Relaxed surfaces of Pd3Sb2S2 (C2/m)

Miller indices refer to the conventional cell with roughly a = 11.7 Å, b = 8.2 Å, c = 8.2 Å, beta = 134.3°. A slab's termination, or an adsorbate's site, needn't be the most stable one. Unless it was free, the lattice is the bulk crystal's, which may come from another functional.

A (001) slab (12 Pd, 8 S and 8 Sb atoms), relaxed in r2SCAN:
28
Lattice="7.1818 0 0 -2.4558 6.7489 0 0 0 23.9041" pbc="T T F"
S -0.07 2.895 7.21
S 1.981 5.824 7.21
Pd 5.816 0.956 7.353
Sb 3.53 2.557 7.575
Sb -1.636 6.174 7.982
Pd 1.247 2.151 9.033
Pd 3.131 4.842 9.033
Pd 3.409 0.153 9.063
Pd 5.748 3.493 9.063
Sb 5.919 0.884 10.098
Sb 0.84 4.441 10.396
S 2.363 1.227 10.877
S 4.381 4.108 10.877
Pd -1.521 6.094 10.87
S -0.507 2.502 13.027
Pd 0.921 4.384 13.034
S 2.202 6.37 13.027
Sb -1.439 6.037 13.508
Sb 3.119 2.845 13.807
Pd 3.291 0.236 14.842
Pd 5.629 3.576 14.842
Pd 0.61 1.578 14.871
Pd 3.452 5.636 14.871
Sb 1.036 4.304 15.922
Sb 5.508 1.172 16.33
Pd 3.222 2.773 16.551
S 1.926 0.834 16.694
S 4.601 4.654 16.694

A (001) slab with O added as an adsorbate (1 O, 12 Pd, 8 S and 8 Sb atoms), relaxed in r2SCAN with the first 14 atoms held:
29
Lattice="7.1818 0 0 -2.4558 6.7489 0 0 0 23.9041" pbc="T T F"
S -0.07 2.895 5.96
S 1.981 5.824 5.96
Pd 5.816 0.956 6.103
Sb 3.53 2.557 6.325
Sb -1.636 6.174 6.732
Pd 3.409 0.153 7.813
Pd 1.247 2.151 7.783
Pd 5.748 3.493 7.813
Pd 3.131 4.842 7.783
Sb 5.919 0.884 8.848
Sb 0.84 4.441 9.146
S 2.363 1.227 9.627
S 4.381 4.108 9.627
Pd -1.521 6.094 9.62
S 2.26 6.339 11.723
Pd 0.964 4.377 11.76
S -0.428 2.511 11.88
Sb -1.376 6.03 12.268
Sb 3.218 2.903 12.562
Pd 3.295 0.272 13.396
Pd 3.491 5.52 13.495
Pd 0.692 1.606 13.727
Pd 5.767 3.606 13.715
Pd 3.251 2.719 15.283
S 2.111 0.68 15.39
S 4.493 4.678 15.439
Sb 5.762 1.472 15.501
Sb 0.703 3.763 15.555
O -0.334 2.581 16.771

A (001) slab with O added as an adsorbate (1 O, 12 Pd, 8 S and 8 Sb atoms), relaxed in r2SCAN with the first 14 atoms held:
29
Lattice="7.1818 0 0 -2.4558 6.7489 0 0 0 23.9041" pbc="T T F"
S -0.07 2.895 5.96
S 1.981 5.824 5.96
Pd 5.816 0.956 6.103
Sb 3.53 2.557 6.325
Sb -1.636 6.174 6.732
Pd 3.409 0.153 7.813
Pd 1.247 2.151 7.783
Pd 5.748 3.493 7.813
Pd 3.131 4.842 7.783
Sb 5.919 0.884 8.848
Sb 0.84 4.441 9.146
S 2.363 1.227 9.627
S 4.381 4.108 9.627
Pd -1.521 6.094 9.62
S -0.465 2.486 11.769
Pd 0.926 4.381 11.769
S 2.231 6.335 11.769
Sb -1.426 6.028 12.256
Sb 3.145 2.827 12.645
Pd 3.292 0.141 13.587
Pd 0.752 1.637 13.593
Pd 5.72 3.607 13.587
Pd 3.445 5.482 13.593
Sb 1.19 4.196 14.821
Sb 5.595 1.111 14.935
S 1.967 0.797 15.445
S 4.65 4.628 15.445
Pd 3.314 2.709 15.455
O 4.977 1.544 16.635

A (001) slab (12 Pd, 8 S and 8 Sb atoms), relaxed in r2SCAN with the first 14 atoms held:
28
Lattice="7.1818 0 0 -2.4558 6.7489 0 0 0 23.9041" pbc="T T F"
S -0.07 2.895 5.96
S 1.981 5.824 5.96
Pd 5.816 0.956 6.103
Sb 3.53 2.557 6.325
Sb -1.636 6.174 6.732
Pd 3.409 0.153 7.813
Pd 1.247 2.151 7.783
Pd 5.748 3.493 7.813
Pd 3.131 4.842 7.783
Sb 5.919 0.884 8.848
Sb 0.84 4.441 9.146
S 2.363 1.227 9.627
S 4.381 4.108 9.627
Pd -1.521 6.094 9.62
S -0.458 2.526 11.754
Pd 0.947 4.39 11.765
S 2.244 6.331 11.834
Sb -1.337 6.014 12.261
Sb 3.221 2.969 12.48
Pd 3.307 0.436 13.469
Pd 0.648 1.561 13.545
Pd 5.764 3.592 13.601
Pd 3.54 5.601 13.631
Sb 5.514 1.202 15.121
Pd 3.306 2.823 15.219
S 1.937 0.876 15.485
S 4.695 4.657 15.452
Sb 0.585 3.041 15.838

A (001) slab with CO added as an adsorbate (1 C, 1 O, 12 Pd, 8 S and 8 Sb atoms), relaxed in r2SCAN with the first 14 atoms held:
30
Lattice="7.1818 0 0 -2.4558 6.7489 0 0 0 23.9041" pbc="T T F"
S -0.07 2.895 5.96
S 1.981 5.824 5.96
Pd 5.816 0.956 6.103
Sb 3.53 2.557 6.325
Sb -1.636 6.174 6.732
Pd 3.409 0.153 7.813
Pd 1.247 2.151 7.783
Pd 5.748 3.493 7.813
Pd 3.131 4.842 7.783
Sb 5.919 0.884 8.848
Sb 0.84 4.441 9.146
S 2.363 1.227 9.627
S 4.381 4.108 9.627
Pd -1.521 6.094 9.62
S -0.501 2.485 11.817
Pd 0.914 4.389 11.799
S 2.219 6.369 11.816
Sb -1.404 6.012 12.245
Sb 3.11 2.851 12.77
Pd 0.643 1.531 13.631
Pd 3.508 5.621 13.631
Pd 3.339 0.225 13.668
Pd 5.655 3.535 13.669
Sb 1.018 4.316 14.644
Sb 5.604 1.105 15.1
S 1.913 0.767 15.475
S 4.659 4.689 15.476
Pd 3.218 2.777 15.588
C 3.225 2.748 17.584
O 3.118 2.781 18.711

A (001) slab with CO added as an adsorbate (1 C, 1 O, 12 Pd, 8 S and 8 Sb atoms), relaxed in r2SCAN with the first 14 atoms held:
30
Lattice="7.1818 0 0 -2.4558 6.7489 0 0 0 23.9041" pbc="T T F"
S -0.07 2.895 5.96
S 1.981 5.824 5.96
Pd 5.816 0.956 6.103
Sb 3.53 2.557 6.325
Sb -1.636 6.174 6.732
Pd 3.409 0.153 7.813
Pd 1.247 2.151 7.783
Pd 5.748 3.493 7.813
Pd 3.131 4.842 7.783
Sb 5.919 0.884 8.848
Sb 0.84 4.441 9.146
S 2.363 1.227 9.627
S 4.381 4.108 9.627
Pd -1.521 6.094 9.62
S -0.492 2.492 11.787
Pd 0.934 4.373 11.785
S 2.213 6.358 11.786
Sb -1.428 6.029 12.26
Sb 3.133 2.836 12.57
Pd 3.302 0.224 13.599
Pd 0.632 1.572 13.627
Pd 5.646 3.566 13.601
Pd 3.466 5.615 13.624
Sb 1.049 4.298 14.68
Sb 5.517 1.161 15.073
Pd 3.232 2.766 15.315
S 1.939 0.827 15.455
S 4.614 4.642 15.454
O 0.282 3.193 18.293
C -0.298 2.238 18.444
